Relaxed point defects in Sr2SnO4 (I4/mmm)

Each is one defect in a periodic cell, named by the atoms that it adds and removes. Nearby atoms may have rearranged, and its site needn't be the most stable one. Unless it was free, the lattice is the bulk crystal's, which may come from another functional.

Na in place of one Sr atom (NaO36Sn9Sr17, charge -1), relaxed in r2SCAN:
63
Lattice="-6.0853 -6.0853 -6.311 -6.0853 6.0853 -6.311 6.0853 -6.0853 -6.311" pbc="T T T"
O -8.364 -3.799 -14.713
O -3.814 -3.79 -14.712
Sr -2.011 -10.158 -14.489
Sr -1.972 -6.089 -14.463
Sr -6.084 -1.977 -14.467
Sr -2.014 -2.011 -14.491
O -4.024 -6.084 -12.895
O -6.086 -4.01 -12.873
Sn -4.063 -4.062 -12.699
Sn -0.001 -8.118 -12.563
Sn 0 -4.054 -12.565
Sn -8.118 -0.001 -12.559
Sn -4.053 0 -12.56
O -2.03 -8.101 -12.481
O -0.001 -6.086 -12.475
O -2.029 -4.068 -12.489
O -8.112 -2.029 -12.479
O -4.063 -2.028 -12.47
O -6.085 -0.003 -12.461
Sr -2.13 -6.083 -10.777
Sr -6.088 -2.128 -10.781
Sr -1.984 -1.988 -10.745
O -4.215 -4.233 -10.624
O -0.003 -0.002 -10.579
O 0.005 -8.251 -10.514
O -0.004 -3.921 -10.514
O -8.258 -0.006 -10.509
O -3.908 0.009 -10.511
O -6.081 -6.087 -8.403
O -2.282 -2.291 -8.402
O 2.284 -2.285 -8.403
O -1.938 -6.083 -8.33
O 1.935 -6.09 -8.331
O -6.09 -1.943 -8.335
O -6.084 1.941 -8.336
Sr -4.075 -4.075 -8.179
Sr -0.004 -4.114 -8.156
Sr -4.111 0.002 -8.155
Sr -4.073 4.073 -8.179
Na -0.002 -0.006 -8.113
O 0 -2.073 -6.571
O -2.061 -0.001 -6.583
O -4.057 -6.082 -6.385
O 4.056 -6.085 -6.392
O -6.086 -4.056 -6.385
Sn -2.023 -2.024 -6.39
Sn 2.023 -2.022 -6.39
Sn -2.024 2.022 -6.389
O -6.085 4.055 -6.386
O -2.02 -4.057 -6.165
O 2.019 -4.057 -6.174
O -4.057 -2.017 -6.175
O -4.058 2.013 -6.173
Sr 0.003 -3.953 -4.469
Sr -3.962 -0.001 -4.466
Sr 0 0 -4.517
Sr -4.103 -4.099 -4.434
Sr 4.096 -4.1 -4.435
Sr -4.099 4.099 -4.435
O -1.865 -1.858 -4.315
O 1.863 -1.862 -4.315
O -1.869 1.86 -4.313
Sn 0 0 -0.03

Na in place of one Sr atom (NaO36Sn9Sr17, charge +1), loosely relaxed in r2SCAN:
63
Lattice="-6.0853 -6.0853 -6.311 -6.0853 6.0853 -6.311 6.0853 -6.0853 -6.311" pbc="T T T"
O -3.99 -3.982 -14.75
O -3.848 -8.188 -14.721
O -8.203 -3.854 -14.715
Sr -2.05 -10.109 -14.526
Sr -2.09 -6.087 -14.522
Sr -6.088 -2.094 -14.525
Sr -10.108 -2.047 -14.527
Sr -2.044 -2.043 -14.515
Na -5.963 -5.969 -14.147
Sn -4.032 -8.087 -12.677
O -4.028 -6.074 -12.669
Sn -4.058 -4.058 -12.705
O -2.011 -4.074 -12.696
Sn -8.089 -4.031 -12.672
O -6.075 -4.045 -12.671
O -4.086 -2.012 -12.686
O -1.988 -8.09 -12.531
O -8.079 -1.986 -12.539
O 0.009 -1.961 -12.324
O -1.968 0.004 -12.339
O 0.01 -10.198 -12.154
O -10.192 0.016 -12.176
Sr -2.175 -2.175 -10.938
Sr -2.012 -6.081 -10.775
Sr -6.035 -6.038 -10.83
Sr -6.082 -2.016 -10.773
O 0.126 -7.799 -10.612
O 0.001 -4.298 -10.635
O -4.042 -4.044 -10.634
O -4.298 0.018 -10.638
O -7.809 0.128 -10.615
O -1.163 -1.103 -9.11
O -2.113 -2.079 -8.451
O -2.43 -6.109 -8.354
O 2.405 -6.068 -8.391
O -5.992 -5.984 -8.377
O -6.061 2.41 -8.385
O -6.109 -2.431 -8.347
Sr -4.069 -4.07 -8.238
Sr 0.026 -3.878 -8.229
Sr -3.871 0.027 -8.231
O -0.001 -6.031 -6.776
O -6.029 0 -6.769
O -2.031 -4.009 -6.453
Sn -6.067 -6.064 -6.393
Sn 2.017 -6.066 -6.385
O -4.011 -2.048 -6.434
O 0.015 -2.022 -6.395
O -2.044 0.017 -6.364
Sn -6.066 2.022 -6.381
Sn -2.016 -6.049 -6.344
O 2.04 -4.042 -6.34
Sn -6.05 -2.02 -6.337
Sn -1.984 -1.983 -6.294
O -4.044 2.051 -6.323
Sr 0.041 -4.035 -4.467
Sr 3.907 -3.978 -4.491
Sr -3.895 -3.905 -4.497
Sr -4.045 0.044 -4.47
Sr -3.963 3.921 -4.494
O -2.018 -2.04 -4.274
O 1.996 -2.028 -4.305
O -2.019 2.018 -4.301

Na in place of one Sr atom (NaO36Sn9Sr17, atomic moments summing to 0.6 μB), loosely relaxed in r2SCAN:
63
Lattice="-6.0853 -6.0853 -6.311 -6.0853 6.0853 -6.311 6.0853 -6.0853 -6.311" pbc="T T T"
Sn -6.071 -6.071 -18.833
O -3.992 -3.993 -14.763
O -3.864 -8.206 -14.734
O -8.218 -3.857 -14.727
Sr -1.987 -10.152 -14.489
Sr -2.068 -6.088 -14.522
Sr -6.089 -2.086 -14.523
Sr -10.151 -1.988 -14.492
Sr -1.97 -1.974 -14.485
Na -5.935 -5.965 -14.229
Sn -4.041 -8.084 -12.684
O -4.028 -6.075 -12.69
O -6.072 -4.057 -12.699
Sn -4.06 -4.065 -12.715
O -2.016 -4.085 -12.693
Sn -8.081 -4.042 -12.68
O -4.086 -2.022 -12.687
O -2 -8.074 -12.559
O -8.056 -1.999 -12.562
O 0.004 -2.034 -12.409
O -2.037 0.002 -12.411
O 0.019 -10.105 -12.312
O -10.102 0.021 -12.326
Sr -2.181 -2.186 -10.928
Sr -2.016 -6.073 -10.78
Sr -6.041 -6.043 -10.805
Sr -6.069 -2.019 -10.776
O 0.084 -7.805 -10.6
O -0.003 -4.291 -10.62
O -8.057 -4.078 -10.606
O -4.067 -4.064 -10.629
O -4.313 0.009 -10.629
O -7.814 0.094 -10.609
O -1.298 -1.065 -9.075
O -2.339 -6.097 -8.385
O 2.337 -6.052 -8.405
O -6.093 -2.333 -8.376
O -2.171 -2.138 -8.429
O -6.045 2.332 -8.4
O -6.03 -6.02 -8.274
Sr -4.129 -4.127 -8.184
Sr 0.031 -3.902 -8.226
Sr -3.865 0.022 -8.24
O 0.01 -6.032 -6.743
O -6.021 0.009 -6.722
Sn -1.989 -6.052 -6.355
Sn 2.012 -6.066 -6.378
O -2.01 -4.006 -6.409
O -4.008 -2.03 -6.371
O 0.013 -2.016 -6.423
O -2.049 0.015 -6.359
Sn -6.06 2.014 -6.375
O 2.036 -4.033 -6.314
Sn -6.051 -1.992 -6.344
Sn -1.98 -1.98 -6.284
O -4.031 2.052 -6.298
Sr 0.035 -4.038 -4.469
Sr 3.94 -3.973 -4.494
Sr -3.9 -3.916 -4.501
Sr -4.047 0.037 -4.474
Sr -3.949 3.948 -4.5
O -1.974 -2.011 -4.254
O 1.978 -1.987 -4.302

Na in place of one Sr atom (NaO36Sn9Sr17, charge +2, atomic moments summing to 0.9 μB), loosely relaxed in r2SCAN:
63
Lattice="-6.0853 -6.0853 -6.311 -6.0853 6.0853 -6.311 6.0853 -6.0853 -6.311" pbc="T T T"
O -3.922 -8.167 -14.719
O -4.043 -4.052 -14.749
O -8.187 -3.935 -14.719
Sr -2.042 -10.104 -14.519
Sr -2.081 -6.081 -14.513
Sr -6.083 -2.094 -14.515
Sr -10.105 -2.042 -14.519
Sr -2.035 -2.034 -14.511
Na -5.86 -5.903 -14.131
Sn -4.045 -8.089 -12.668
Sn -4.059 -4.062 -12.701
Sn -8.089 -4.05 -12.667
O -2.015 -4.037 -12.711
O -4.054 -2.018 -12.718
O -1.997 -8.113 -12.552
O -4 -6.073 -12.626
O -6.073 -4.038 -12.645
O -8.093 -1.999 -12.57
O 0.007 -1.955 -12.324
O -10.196 0.018 -12.268
O -1.963 0.004 -12.347
O 0.013 -10.204 -12.245
Sr -2.2 -2.185 -10.979
Sr -1.999 -6.081 -10.786
Sr -6.031 -6.037 -10.836
Sr -10.011 -2.156 -10.803
Sr -6.077 -2.012 -10.785
O 0.178 -7.892 -10.62
O -0.031 -4.243 -10.599
O -4.023 -4.006 -10.625
O -4.241 -0.025 -10.607
O -7.897 0.17 -10.63
O -1.149 -1.018 -9.091
O -1.988 -1.929 -8.525
O -2.361 -6.134 -8.375
O -6.026 -6.021 -8.41
O 2.325 -6.03 -8.377
O -6.132 -2.353 -8.364
O -6.026 2.316 -8.367
Sr -4.116 -4.117 -8.228
Sr 0.142 -4.019 -8.191
Sr -4.029 0.139 -8.187
O 0.006 -6.065 -6.654
O -2.009 -3.985 -6.576
O -3.99 -2.035 -6.554
O -6.066 0.007 -6.632
Sn -6.074 -6.073 -6.429
Sn 2.031 -6.073 -6.35
Sn -2.02 -6.049 -6.361
O -0.001 -2.007 -6.416
O -2.057 0 -6.365
O 2.034 -4.047 -6.314
Sn -6.05 -2.026 -6.347
Sn -6.072 2.038 -6.339
O -4.048 2.051 -6.303
Sn -1.987 -1.986 -6.244
Sr 0.044 -4.046 -4.463
Sr 3.913 -3.952 -4.49
Sr -3.916 -3.925 -4.486
Sr -4.057 0.05 -4.465
O 1.979 -2.032 -4.298
O -2.013 2.014 -4.296
O -2.056 -2.089 -4.247
